Relaxed structures from a DFT study of these cases:
- a 2-atom Ag cluster on graphene
- a single Ag adatom on graphene
- a 3-atom Ag cluster on graphene
- a 4-atom Ag cluster on graphene
- a 5-atom Ag cluster on graphene
- a 6-atom Ag cluster on graphene

They can include metastable forms and reference structures, such as a clean host or a free molecule. Learned potentials proposed many of the starting structures, and made any amorphous part.

A clean slab (C50), relaxed in r2SCAN+rVV10:
50
Lattice="12.2745 0 0 6.1372 10.63 0 0 0 18.5" pbc="T T F"
C 0 0 2
C 2.455 0 2
C 4.91 0 2
C 7.365 0 2
C 9.82 0 2
C 1.227 0.709 2
C 3.682 0.709 2
C 6.137 0.709 2
C 8.592 0.709 2
C 11.047 0.709 2
C 1.227 2.126 2
C 3.682 2.126 2
C 6.137 2.126 2
C 8.592 2.126 2
C 11.047 2.126 2
C 2.455 2.835 2
C 4.91 2.835 2
C 7.365 2.835 2
C 9.82 2.835 2
C 12.274 2.835 2
C 2.455 4.252 2
C 4.91 4.252 2
C 7.365 4.252 2
C 9.82 4.252 2
C 12.274 4.252 2
C 3.682 4.961 2
C 6.137 4.961 2
C 8.592 4.961 2
C 11.047 4.961 2
C 13.502 4.961 2
C 3.682 6.378 2
C 6.137 6.378 2
C 8.592 6.378 2
C 11.047 6.378 2
C 13.502 6.378 2
C 4.91 7.087 2
C 7.365 7.087 2
C 9.82 7.087 2
C 12.275 7.087 2
C 14.729 7.087 2
C 4.91 8.504 2
C 7.365 8.504 2
C 9.82 8.504 2
C 12.274 8.504 2
C 14.729 8.504 2
C 6.137 9.213 2
C 8.592 9.213 2
C 11.047 9.213 2
C 13.502 9.213 2
C 15.957 9.213 2

A slab (AgC50, net moment 1 μB), relaxed in r2SCAN+rVV10:
51
Lattice="12.2745 0 0 6.1372 10.63 0 0 0 18.5" pbc="T T F"
C 0 -0.001 2.001
C 2.455 0 2.002
C 4.91 0 2.002
C 7.364 -0.001 1.998
C 9.82 -0.001 1.999
C 1.228 0.709 2.001
C 3.682 0.709 2.002
C 6.137 0.708 1.999
C 8.591 0.707 1.996
C 11.048 0.708 1.998
C 1.228 2.126 1.999
C 3.682 2.126 2.001
C 6.136 2.126 1.997
C 8.589 2.124 1.997
C 11.05 2.125 1.996
C 2.455 2.835 2.001
C 4.909 2.835 2
C 7.363 2.835 1.994
C 9.821 2.835 2.005
C 12.276 2.835 1.996
C 2.455 4.252 2.002
C 4.91 4.252 2.001
C 7.364 4.252 1.996
C 9.82 4.255 1.995
C 12.275 4.252 1.997
C 3.682 4.961 2.003
C 6.137 4.961 2
C 8.592 4.962 1.994
C 11.048 4.962 1.995
C 13.502 4.961 2.001
C 3.682 6.378 2.004
C 6.137 6.378 2.002
C 8.592 6.379 1.998
C 11.047 6.379 1.998
C 13.502 6.378 2.002
C 4.91 7.087 2.003
C 7.365 7.087 2.001
C 9.82 7.087 2
C 12.275 7.087 2.001
C 14.73 7.087 2.003
C 4.91 8.504 2.003
C 7.365 8.504 2.002
C 9.819 8.504 2.002
C 12.274 8.504 2.002
C 14.729 8.504 2.002
C 6.137 9.212 2.003
C 8.592 9.213 2.002
C 11.047 9.213 2.002
C 13.502 9.212 2.001
C 15.957 9.213 2.002
Ag 9.444 2.821 4.824

A slab (AgC50, net moment 1 μB), relaxed in r2SCAN+rVV10:
51
Lattice="12.2745 0 0 6.1372 10.63 0 0 0 18.5" pbc="T T F"
C 0 0 2.001
C 7.365 0 2
C 9.82 0 2
C 1.227 0.708 2.001
C 3.682 0.705 2.002
C 6.137 0.708 2.001
C 8.592 0.709 2
C 11.047 0.709 2
C 3.682 2.126 2.015
C 6.139 2.126 1.999
C 8.593 2.126 1.999
C 11.047 2.126 1.999
C 13.5 2.126 1.999
C 2.452 2.836 2.001
C 4.913 2.836 2.002
C 7.365 2.835 1.999
C 9.819 2.835 1.999
C 12.274 2.835 1.999
C 4.911 4.253 1.999
C 7.365 4.252 1.999
C 9.82 4.252 1.999
C 12.274 4.252 1.999
C 14.729 4.253 1.999
C 3.682 4.961 2
C 6.138 4.961 1.998
C 8.592 4.961 1.999
C 11.047 4.961 1.999
C 13.501 4.961 1.999
C 3.682 6.378 2
C 6.137 6.378 1.999
C 8.592 6.378 2
C 11.047 6.378 2
C 13.502 6.378 1.999
C 4.91 7.087 2
C 7.365 7.087 1.999
C 9.819 7.086 2
C 12.274 7.087 1.999
C 14.729 7.087 2
C 4.91 8.504 2
C 7.364 8.504 2
C 9.82 8.504 1.999
C 12.275 8.504 1.999
C 14.729 8.504 2
C 6.137 9.213 2
C 8.592 9.212 1.999
C 11.047 9.212 1.999
C 13.502 9.213 2
C 15.957 9.213 2.001
C 8.591 10.629 2
C 11.048 10.629 1.999
Ag 3.732 2.14 4.772

A clean slab (C50), relaxed in PBEsol:
50
Lattice="12.294 0 0 6.147 10.6469 0 0 0 18.5294" pbc="T T F"
C 0 0 2.003
C 2.459 0 2.003
C 4.918 0 2.003
C 7.376 0 2.003
C 9.835 0 2.003
C 1.229 0.71 2.003
C 3.688 0.71 2.003
C 6.147 0.71 2.003
C 8.606 0.71 2.003
C 11.065 0.71 2.003
C 1.229 2.129 2.003
C 3.688 2.129 2.003
C 6.147 2.129 2.003
C 8.606 2.129 2.003
C 11.065 2.129 2.003
C 2.459 2.839 2.003
C 4.918 2.839 2.003
C 7.376 2.839 2.003
C 9.835 2.839 2.003
C 12.294 2.839 2.003
C 2.459 4.259 2.003
C 4.918 4.259 2.003
C 7.376 4.259 2.003
C 9.835 4.259 2.003
C 12.294 4.259 2.003
C 3.688 4.969 2.003
C 6.147 4.969 2.003
C 8.606 4.969 2.003
C 11.065 4.969 2.003
C 13.523 4.969 2.003
C 3.688 6.388 2.003
C 6.147 6.388 2.003
C 8.606 6.388 2.003
C 11.065 6.388 2.003
C 13.523 6.388 2.003
C 4.918 7.098 2.003
C 7.376 7.098 2.003
C 9.835 7.098 2.003
C 12.294 7.098 2.003
C 14.753 7.098 2.003
C 4.918 8.518 2.003
C 7.376 8.518 2.003
C 9.835 8.518 2.003
C 12.294 8.518 2.003
C 14.753 8.518 2.003
C 6.147 9.227 2.003
C 8.606 9.227 2.003
C 11.065 9.227 2.003
C 13.523 9.227 2.003
C 15.982 9.227 2.003

A slab (AgC50, net moment 1 μB), relaxed in PBEsol:
51
Lattice="12.294 0 0 6.147 10.6469 0 0 0 18.5294" pbc="T T F"
C 0 0 2.002
C 7.377 0 2.002
C 9.835 0 1.998
C 1.229 0.71 2.009
C 3.688 0.705 2.023
C 6.147 0.71 2.009
C 8.606 0.71 1.999
C 11.065 0.71 1.999
C 6.149 2.13 2.009
C 8.606 2.129 1.998
C 11.064 2.129 1.998
C 13.522 2.13 2.009
C 2.454 2.842 2.023
C 4.922 2.842 2.024
C 7.377 2.84 2.001
C 9.835 2.839 1.997
C 12.293 2.84 2.001
C 4.918 4.26 2.008
C 7.377 4.259 2
C 9.835 4.259 1.997
C 12.294 4.259 2
C 14.752 4.26 2.008
C 3.688 4.969 2.008
C 6.148 4.969 2
C 8.606 4.969 1.998
C 11.065 4.969 1.998
C 13.523 4.969 2
C 3.688 6.388 2.001
C 6.147 6.389 1.998
C 8.606 6.388 1.997
C 11.065 6.388 1.997
C 13.523 6.389 1.998
C 4.918 7.098 1.998
C 7.376 7.098 1.997
C 9.835 7.098 1.998
C 12.294 7.098 1.997
C 14.753 7.098 1.998
C 4.918 8.518 1.998
C 7.376 8.517 1.999
C 9.835 8.517 2.001
C 12.294 8.517 1.998
C 14.753 8.518 1.998
C 6.147 9.227 1.999
C 8.605 9.226 2.002
C 11.065 9.226 2.002
C 13.524 9.227 1.999
C 15.982 9.227 1.998
C 8.605 10.646 2.01
C 11.065 10.646 2.01
C 3.688 2.13 2.053
Ag 3.727 2.143 4.788

A clean slab (C50), relaxed in rev-vdW-DF2:
50
Lattice="12.3195 0 0 6.1598 10.669 0 0 0 18.5679" pbc="T T F"
C 0 0 2.007
C 2.464 0 2.007
C 4.928 0 2.007
C 7.392 0 2.007
C 9.856 0 2.007
C 1.232 0.711 2.007
C 3.696 0.711 2.007
C 6.16 0.711 2.007
C 8.624 0.711 2.007
C 11.088 0.711 2.007
C 1.232 2.134 2.007
C 3.696 2.134 2.007
C 6.16 2.134 2.007
C 8.624 2.134 2.007
C 11.088 2.134 2.007
C 2.464 2.845 2.007
C 4.928 2.845 2.007
C 7.392 2.845 2.007
C 9.856 2.845 2.007
C 12.319 2.845 2.007
C 2.464 4.268 2.007
C 4.928 4.268 2.007
C 7.392 4.268 2.007
C 9.856 4.268 2.007
C 12.319 4.268 2.007
C 3.696 4.979 2.007
C 6.16 4.979 2.007
C 8.624 4.979 2.007
C 11.088 4.979 2.007
C 13.552 4.979 2.007
C 3.696 6.402 2.007
C 6.16 6.402 2.007
C 8.624 6.402 2.007
C 11.088 6.402 2.007
C 13.552 6.402 2.007
C 4.928 7.113 2.007
C 7.392 7.113 2.007
C 9.856 7.113 2.007
C 12.319 7.113 2.007
C 14.783 7.113 2.007
C 4.928 8.535 2.007
C 7.392 8.535 2.007
C 9.856 8.535 2.007
C 12.319 8.535 2.007
C 14.783 8.535 2.007
C 6.16 9.247 2.007
C 8.624 9.247 2.007
C 11.088 9.247 2.007
C 13.552 9.247 2.007
C 16.015 9.247 2.007

A slab (AgC50, net moment 1 μB), relaxed in rev-vdW-DF2:
51
Lattice="12.3195 0 0 6.1598 10.669 0 0 0 18.5679" pbc="T T F"
C 0 0 2.01
C 2.464 -0.001 2.004
C 4.928 -0.001 2.003
C 7.392 0 2.008
C 9.856 0 2.01
C 1.232 0.711 2.008
C 3.696 0.709 2.004
C 6.16 0.711 2.006
C 8.624 0.711 2.008
C 11.088 0.711 2.009
C 1.231 2.134 2.004
C 3.696 2.134 2.013
C 6.161 2.134 2.002
C 8.624 2.134 2.007
C 11.087 2.134 2.008
C 2.462 2.846 2.004
C 4.929 2.846 2.003
C 7.392 2.845 2.005
C 9.856 2.845 2.008
C 12.319 2.846 2.006
C 2.463 4.268 2.004
C 4.928 4.268 2.003
C 7.392 4.268 2.007
C 9.856 4.268 2.009
C 12.319 4.268 2.007
C 3.696 4.979 2.007
C 6.16 4.979 2.006
C 8.624 4.979 2.009
C 11.087 4.979 2.009
C 13.551 4.979 2.006
C 3.696 6.401 2.009
C 6.16 6.402 2.008
C 8.624 6.401 2.009
C 11.088 6.402 2.009
C 13.552 6.402 2.008
C 4.928 7.113 2.009
C 7.392 7.113 2.009
C 9.856 7.112 2.009
C 12.32 7.113 2.008
C 14.784 7.113 2.009
C 4.928 8.535 2.01
C 7.392 8.535 2.009
C 9.856 8.535 2.008
C 12.32 8.535 2.007
C 14.783 8.535 2.01
C 6.16 9.246 2.01
C 8.624 9.246 2.007
C 11.088 9.246 2.006
C 13.551 9.247 2.009
C 16.015 9.246 2.01
Ag 3.712 2.132 5.034

A slab (Ag2C50), relaxed in r2SCAN+rVV10:
52
Lattice="12.2745 0 0 6.1372 10.63 0 0 0 18.5" pbc="T T F"
C -0.001 0 2
C 2.454 -0.001 1.997
C 4.908 0 1.997
C 7.364 0.001 2
C 9.819 0 2.001
C 1.229 0.709 1.998
C 3.683 0.71 1.997
C 6.138 0.71 1.999
C 8.593 0.71 2
C 11.048 0.709 2
C 1.227 2.125 1.996
C 3.682 2.125 1.997
C 6.136 2.126 2
C 8.591 2.125 2
C 11.046 2.125 1.999
C 2.457 2.835 1.996
C 4.911 2.836 1.999
C 7.365 2.836 2.001
C 9.82 2.834 1.999
C 12.276 2.834 1.996
C 9.818 4.249 2
C 12.274 4.249 1.995
C 2.455 4.251 1.996
C 4.909 4.252 2
C 7.363 4.252 2.002
C 3.684 4.961 1.998
C 6.138 4.962 2.002
C 8.593 4.961 2.002
C 11.047 4.956 2.001
C 13.504 4.959 1.995
C 3.683 6.377 1.999
C 6.136 6.378 2.001
C 8.589 6.377 2.001
C 11.042 6.375 2.013
C 13.507 6.375 2.001
C 4.911 7.088 2
C 7.365 7.088 2
C 9.816 7.088 2.002
C 12.278 7.088 2.015
C 14.733 7.088 2
C 4.909 8.504 2.001
C 7.363 8.504 2
C 9.817 8.504 1.998
C 12.274 8.509 2.002
C 14.729 8.504 2.002
C 6.138 9.214 2.001
C 8.592 9.214 1.998
C 11.047 9.215 1.997
C 13.504 9.216 2.001
C 15.958 9.214 2.002
Ag 11.828 6.81 4.506
Ag 11.816 6.747 7.031

A slab (Ag2C50), relaxed in r2SCAN+rVV10:
52
Lattice="12.2745 0 0 6.1372 10.63 0 0 0 18.5" pbc="T T F"
C 0 0 1.999
C 2.454 0 1.997
C 4.908 0.003 1.997
C 7.366 0.004 2.001
C 9.82 0.001 2.001
C 1.227 0.709 1.998
C 3.681 0.71 1.996
C 6.137 0.71 1.996
C 8.593 0.71 1.999
C 11.047 0.709 2
C 1.227 2.126 1.999
C 3.682 2.127 1.996
C 6.137 2.127 1.995
C 8.592 2.127 1.997
C 11.047 2.126 2
C 2.455 2.835 1.998
C 4.91 2.835 1.996
C 7.365 2.835 1.996
C 9.82 2.835 1.998
C 12.274 2.834 2
C 2.455 4.251 1.999
C 4.91 4.252 1.997
C 7.365 4.252 1.996
C 9.819 4.252 1.998
C 12.274 4.251 2.001
C 3.683 4.96 1.999
C 6.137 4.961 1.997
C 8.592 4.96 1.997
C 11.046 4.959 2
C 13.502 4.959 2.001
C 3.683 6.378 2.002
C 6.137 6.378 1.998
C 8.592 6.378 1.997
C 11.045 6.375 2.001
C 13.504 6.375 2.005
C 4.91 7.087 2
C 7.364 7.087 1.997
C 9.819 7.086 1.999
C 12.274 7.08 2.011
C 14.731 7.086 2.005
C 4.911 8.504 2
C 7.364 8.504 1.997
C 9.816 8.504 1.999
C 12.274 8.504 2.024
C 14.734 8.503 2.005
C 6.137 9.213 1.999
C 8.59 9.213 1.997
C 11.041 9.216 2.006
C 13.508 9.216 2.014
C 15.959 9.213 2.002
Ag 12.384 8.57 4.484
Ag 12.271 8.654 7.007

A slab (Ag2C50), relaxed in r2SCAN+rVV10:
52
Lattice="12.2745 0 0 6.1372 10.63 0 0 0 18.5" pbc="T T F"
C 9.819 7.087 1.942
C 0 0 2.016
C 2.455 0.001 1.998
C 4.91 0 1.993
C 7.365 0 2.007
C 9.82 0 2.018
C 1.228 0.709 2.013
C 3.683 0.709 2
C 6.137 0.708 2.004
C 8.592 0.709 2.014
C 11.047 0.709 2.02
C 1.227 2.126 2.017
C 3.682 2.126 2.011
C 6.137 2.126 2.008
C 8.592 2.126 2.009
C 11.047 2.126 2.015
C 2.455 2.835 2.015
C 4.91 2.834 2.01
C 7.365 2.835 2.005
C 9.819 2.835 2.007
C 12.274 2.835 2.016
C 2.455 4.252 2.016
C 4.91 4.252 2.01
C 7.365 4.252 1.994
C 9.819 4.252 1.989
C 12.274 4.252 2.007
C 3.682 4.961 2.014
C 6.137 4.96 1.999
C 8.592 4.961 1.977
C 11.046 4.96 1.988
C 13.502 4.961 2.01
C 3.682 6.378 2.015
C 6.137 6.377 1.997
C 8.593 6.378 1.955
C 11.047 6.379 1.968
C 13.502 6.378 2.004
C 4.91 7.086 2.011
C 7.365 7.085 1.978
C 12.274 7.087 1.985
C 14.729 7.087 2.012
C 4.91 8.504 2.015
C 7.365 8.503 1.991
C 9.821 8.504 1.951
C 12.275 8.505 1.985
C 14.729 8.504 2.012
C 6.137 9.213 2.01
C 8.593 9.213 1.978
C 11.047 9.213 1.973
C 13.502 9.213 2.004
C 15.957 9.213 2.018
Ag 8.471 8.236 5.032
Ag 10.496 6.706 5.156

A slab (Ag2C50), relaxed in r2SCAN+rVV10:
52
Lattice="12.2745 0 0 6.1372 10.63 0 0 0 18.5" pbc="T T F"
C 0 0 1.999
C 2.455 0 1.999
C 4.909 -0.001 1.999
C 7.365 -0.001 2.001
C 9.82 -0.001 1.999
C 1.227 0.709 1.999
C 3.682 0.708 1.998
C 6.137 0.707 1.999
C 8.593 0.707 2
C 11.047 0.708 1.999
C 1.227 2.126 1.999
C 3.682 2.126 1.998
C 6.135 2.123 2
C 8.594 2.123 2
C 11.048 2.126 1.998
C 2.454 2.835 1.998
C 4.909 2.834 1.998
C 7.365 2.828 2.007
C 9.821 2.834 1.998
C 12.275 2.835 1.998
C 2.454 4.252 1.998
C 4.906 4.252 1.999
C 7.365 4.252 2.02
C 9.823 4.252 1.999
C 12.275 4.252 1.998
C 3.681 4.961 1.999
C 6.132 4.964 2.007
C 8.598 4.964 2.005
C 11.049 4.961 1.998
C 13.502 4.961 1.999
C 3.682 6.378 2.001
C 6.136 6.381 2
C 8.593 6.381 1.999
C 11.047 6.378 2
C 13.502 6.378 2.001
C 4.909 7.088 1.999
C 7.365 7.088 1.998
C 9.821 7.088 1.999
C 12.275 7.087 2.001
C 14.729 7.087 2.001
C 4.909 8.505 1.999
C 7.365 8.505 1.998
C 9.82 8.505 1.998
C 12.274 8.504 2.001
C 14.729 8.504 2.001
C 6.137 9.213 1.999
C 8.592 9.213 1.998
C 11.047 9.213 1.999
C 13.502 9.212 2.001
C 15.957 9.213 2
Ag 7.338 4.223 4.496
Ag 7.34 4.224 7.021

A slab (Ag2C50), relaxed in r2SCAN+rVV10:
52
Lattice="12.2745 0 0 6.1372 10.63 0 0 0 18.5" pbc="T T F"
C 2.455 0 2
C 4.91 0 2.001
C 1.228 0.708 2
C 3.682 0.709 2
C 6.136 0.708 2.001
C 8.59 0.706 2.001
C 11.048 0.705 2.001
C 1.229 2.126 1.998
C 3.683 2.126 1.999
C 6.136 2.126 2
C 8.586 2.123 2.009
C 11.053 2.123 2.009
C 2.455 2.835 1.998
C 4.909 2.835 1.999
C 7.362 2.835 2.001
C 9.819 2.835 2.023
C 12.278 2.835 1.999
C 2.455 4.252 1.997
C 4.909 4.252 1.998
C 7.364 4.253 2
C 9.82 4.259 2.009
C 12.276 4.253 1.996
C 3.682 4.961 1.997
C 6.137 4.961 1.998
C 8.59 4.963 2.001
C 11.05 4.964 1.999
C 13.503 4.961 1.996
C 3.683 6.378 1.998
C 6.137 6.378 1.998
C 8.592 6.38 2
C 11.048 6.38 1.998
C 13.502 6.378 1.997
C 4.91 7.087 1.998
C 7.364 7.087 1.999
C 9.819 7.087 2
C 12.275 7.087 1.998
C 14.73 7.087 1.997
C 4.91 8.504 1.998
C 7.365 8.504 1.999
C 9.819 8.504 2
C 12.274 8.504 1.999
C 14.729 8.504 1.998
C 6.138 9.212 1.999
C 8.592 9.213 2
C 11.047 9.213 2
C 13.501 9.212 1.999
C 15.957 9.212 1.998
C 6.138 10.629 1.999
C 13.501 10.629 2
C 15.957 10.629 1.999
Ag 9.9 2.86 4.476
Ag 10.005 2.885 6.999

A slab (Ag2C50), relaxed in PBEsol:
52
Lattice="12.294 0 0 6.147 10.6469 0 0 0 18.5294" pbc="T T F"
C 0 0 2.015
C 2.459 0.001 2.004
C 4.918 0 1.995
C 7.377 0 2.005
C 9.836 0 2.014
C 1.23 0.71 2.012
C 3.689 0.71 2.001
C 6.147 0.71 2.002
C 8.606 0.71 2.01
C 11.065 0.711 2.016
C 1.229 2.13 2.014
C 3.688 2.129 2.007
C 6.147 2.129 2.005
C 8.605 2.129 2.006
C 11.065 2.13 2.012
C 2.459 2.839 2.011
C 4.918 2.839 2.006
C 7.376 2.839 2.003
C 9.835 2.839 2.006
C 12.294 2.84 2.012
C 2.459 4.259 2.012
C 4.917 4.258 2.007
C 7.376 4.258 1.996
C 9.834 4.258 1.995
C 12.293 4.259 2.008
C 3.688 4.969 2.01
C 6.147 4.968 2
C 8.605 4.969 1.986
C 11.063 4.968 1.997
C 13.523 4.969 2.009
C 3.688 6.388 2.012
C 6.147 6.387 2.002
C 8.606 6.388 1.975
C 11.064 6.389 1.988
C 13.523 6.388 2.007
C 4.918 7.098 2.011
C 7.377 7.096 1.994
C 9.835 7.098 1.969
C 12.294 7.099 1.997
C 14.753 7.098 2.011
C 4.918 8.517 2.015
C 7.376 8.517 2.009
C 9.836 8.517 1.973
C 12.294 8.519 1.994
C 14.753 8.518 2.01
C 6.147 9.228 2.015
C 8.607 9.228 1.997
C 11.065 9.227 1.984
C 13.524 9.228 2.004
C 15.982 9.227 2.015
Ag 8.4 8.293 5.105
Ag 10.414 6.774 5.267

A slab (Ag2C50), relaxed in rev-vdW-DF2:
52
Lattice="12.3195 0 0 6.1598 10.669 0 0 0 18.5679" pbc="T T F"
C 0 0 2.021
C 2.464 0.001 2.004
C 4.928 0 2
C 7.391 0 2.014
C 9.855 0 2.024
C 1.232 0.711 2.018
C 3.696 0.711 2.006
C 6.16 0.711 2.011
C 8.623 0.711 2.02
C 11.087 0.711 2.025
C 1.232 2.134 2.022
C 3.696 2.134 2.017
C 6.16 2.134 2.015
C 8.623 2.134 2.015
C 11.087 2.134 2.021
C 2.464 2.845 2.021
C 4.928 2.845 2.016
C 7.392 2.845 2.012
C 9.855 2.845 2.013
C 12.32 2.845 2.021
C 2.464 4.268 2.022
C 4.928 4.268 2.017
C 7.392 4.268 2.002
C 9.855 4.268 1.997
C 12.319 4.268 2.012
C 3.696 4.979 2.021
C 6.16 4.979 2.007
C 8.624 4.979 1.986
C 11.087 4.979 1.996
C 13.552 4.979 2.016
C 3.696 6.401 2.021
C 6.16 6.401 2.005
C 8.624 6.401 1.966
C 11.087 6.402 1.98
C 13.551 6.402 2.011
C 4.928 7.112 2.018
C 7.392 7.111 1.987
C 9.855 7.113 1.956
C 12.32 7.113 1.994
C 14.784 7.113 2.019
C 4.928 8.535 2.02
C 7.392 8.535 2
C 9.856 8.535 1.963
C 12.319 8.536 1.994
C 14.783 8.535 2.019
C 6.159 9.247 2.016
C 8.625 9.247 1.988
C 11.088 9.246 1.982
C 13.551 9.247 2.011
C 16.015 9.247 2.024
Ag 8.419 8.302 5.16
Ag 10.464 6.762 5.302

A slab (Ag2C50), relaxed in PBEsol:
52
Lattice="12.294 0 0 6.147 10.6469 0 0 0 18.5294" pbc="T T F"
C 0 0 1.989
C 2.459 0 1.989
C 4.917 0 1.994
C 9.835 -0.001 1.994
C 1.229 0.709 1.988
C 3.688 0.709 1.992
C 6.147 0.708 2.003
C 8.606 0.708 2.003
C 11.065 0.709 1.992
C 1.23 2.129 1.989
C 3.688 2.129 1.996
C 6.144 2.126 2.019
C 8.609 2.126 2.019
C 11.065 2.129 1.996
C 2.458 2.839 1.992
C 4.916 2.839 2.011
C 7.377 2.831 2.045
C 9.837 2.839 2.012
C 12.295 2.839 1.992
C 2.458 4.258 1.993
C 4.913 4.259 2.019
C 9.84 4.259 2.018
C 12.295 4.258 1.993
C 3.686 4.969 2.002
C 6.14 4.972 2.044
C 8.613 4.973 2.043
C 11.067 4.969 2.002
C 13.523 4.969 1.991
C 3.688 6.389 2
C 6.145 6.392 2.019
C 8.607 6.392 2.018
C 11.065 6.389 2
C 13.524 6.388 1.992
C 4.916 7.099 2.003
C 7.376 7.099 2.012
C 9.836 7.1 2.002
C 12.294 7.098 1.993
C 14.752 7.098 1.994
C 4.917 8.518 1.994
C 7.377 8.518 1.997
C 9.835 8.519 1.993
C 12.294 8.517 1.992
C 14.753 8.518 1.993
C 6.147 9.227 1.993
C 8.606 9.228 1.992
C 11.065 9.228 1.991
C 13.523 9.226 1.994
C 15.982 9.227 1.992
C 13.524 10.645 2.001
C 7.377 4.259 2.073
Ag 7.361 4.241 4.449
Ag 7.351 4.231 6.964

A slab (Ag2C50), relaxed in rev-vdW-DF2:
52
Lattice="12.3195 0 0 6.1598 10.669 0 0 0 18.5679" pbc="T T F"
C 0 0 2.005
C 2.464 0 2.004
C 4.927 -0.001 2.004
C 7.392 -0.001 2.007
C 9.856 -0.001 2.005
C 1.232 0.711 2.004
C 3.696 0.711 2.004
C 6.159 0.71 2.005
C 8.624 0.71 2.006
C 11.088 0.711 2.004
C 1.232 2.134 2.004
C 3.695 2.134 2.003
C 6.158 2.131 2.008
C 8.626 2.131 2.009
C 11.088 2.134 2.004
C 2.464 2.845 2.004
C 4.927 2.844 2.005
C 7.392 2.839 2.023
C 9.857 2.845 2.005
C 12.32 2.845 2.004
C 2.463 4.268 2.004
C 4.925 4.267 2.008
C 7.392 4.268 2.046
C 9.859 4.267 2.008
C 12.32 4.268 2.004
C 3.694 4.979 2.005
C 6.154 4.982 2.022
C 8.63 4.982 2.021
C 11.089 4.979 2.005
C 13.552 4.979 2.005
C 3.695 6.402 2.007
C 6.159 6.404 2.009
C 8.625 6.404 2.008
C 11.088 6.402 2.006
C 13.552 6.401 2.007
C 4.927 7.114 2.006
C 7.392 7.114 2.006
C 9.857 7.114 2.005
C 12.32 7.113 2.007
C 14.783 7.113 2.007
C 4.928 8.536 2.005
C 7.392 8.536 2.004
C 9.856 8.536 2.004
C 12.319 8.535 2.007
C 14.783 8.535 2.007
C 6.16 9.247 2.004
C 8.624 9.247 2.004
C 11.088 9.246 2.005
C 13.552 9.246 2.008
C 16.015 9.246 2.006
Ag 7.369 4.243 4.533
Ag 7.367 4.24 7.08

A slab (Ag3C50), relaxed in r2SCAN+rVV10:
53
Lattice="12.2745 0 0 6.1372 10.63 0 0 0 18.5" pbc="T T F"
C 3.678 0.707 1.908
C 3.684 2.127 1.855
C 6.146 2.126 1.946
C 2.455 2.837 1.911
C 4.911 2.831 1.911
C 8.59 10.626 1.949
C 4.913 -0.001 1.979
C 7.37 0 2.013
C 9.822 0 2.029
C 1.222 0.702 1.975
C 6.142 0.708 1.978
C 8.593 0.708 2.02
C 11.044 0.707 2.025
C 8.595 2.126 2.014
C 11.046 2.126 2.03
C 13.5 2.126 1.98
C 7.367 2.835 1.988
C 9.818 2.835 2.027
C 12.268 2.837 2.015
C 4.912 4.255 1.985
C 7.369 4.254 2.009
C 9.821 4.253 2.027
C 12.274 4.255 2.006
C 14.728 4.258 1.952
C 3.678 4.965 1.982
C 6.14 4.963 2.016
C 8.592 4.96 2.025
C 11.045 4.961 2.024
C 13.498 4.962 1.989
C 6.139 6.38 2.028
C 8.594 6.378 2.028
C 11.048 6.38 2.027
C 13.503 6.38 2.014
C 15.957 6.383 2.013
C 4.908 7.086 2.026
C 7.364 7.086 2.027
C 9.818 7.085 2.026
C 12.273 7.085 2.026
C 14.727 7.088 2.019
C 4.911 8.504 2.028
C 7.365 8.503 2.013
C 9.82 8.502 2.011
C 12.277 8.503 2.027
C 14.731 8.506 2.029
C 6.135 9.21 2.017
C 8.59 9.208 1.99
C 11.046 9.207 2.016
C 13.501 9.211 2.025
C 15.955 9.211 2.03
C 6.135 10.628 2.009
Ag 2.108 2.22 4.538
Ag 4.327 0.74 4.561
Ag 4.5 3.401 4.579

A slab (Ag3C50), relaxed in r2SCAN+rVV10:
53
Lattice="12.2745 0 0 6.1372 10.63 0 0 0 18.5" pbc="T T F"
C 12.276 8.504 1.814
C 7.37 0.003 1.942
C 11.049 6.375 1.941
C 12.273 7.083 1.868
C 9.817 8.507 1.937
C 11.043 9.21 1.869
C 13.501 9.213 1.87
C 0.001 0.002 2.022
C 2.454 0.002 2.003
C 4.907 0 1.967
C 9.823 0.003 1.994
C 1.225 0.709 2.02
C 3.677 0.71 2.005
C 6.137 0.711 1.999
C 8.593 0.709 1.987
C 11.047 0.709 2.015
C 1.228 2.126 2.025
C 3.683 2.128 2.032
C 6.139 2.132 2.036
C 8.594 2.128 2.025
C 11.049 2.127 2.02
C 2.453 2.834 2.034
C 4.907 2.835 2.043
C 7.364 2.835 2.039
C 9.818 2.833 2.03
C 12.273 2.833 2.019
C 2.457 4.253 2.029
C 7.366 4.253 2.05
C 9.821 4.251 2.027
C 12.276 4.251 2.001
C 3.682 4.959 2.042
C 8.591 4.959 2.037
C 11.046 4.956 1.996
C 13.5 4.956 1.997
C 3.689 6.377 2.036
C 8.589 6.377 2.028
C 13.503 6.374 1.954
C 4.91 7.086 2.042
C 7.362 7.087 2.038
C 9.815 7.085 1.977
C 14.731 7.083 1.997
C 4.912 8.506 2.031
C 7.365 8.506 2.025
C 14.734 8.507 1.955
C 6.136 9.213 2.031
C 8.588 9.214 1.992
C 15.959 9.215 1.997
C 4.912 4.253 2.054
C 6.136 4.96 2.057
C 6.139 6.379 2.051
Ag 13.672 7.929 4.532
Ag 12.059 10.069 4.528
Ag 11.029 7.607 4.587
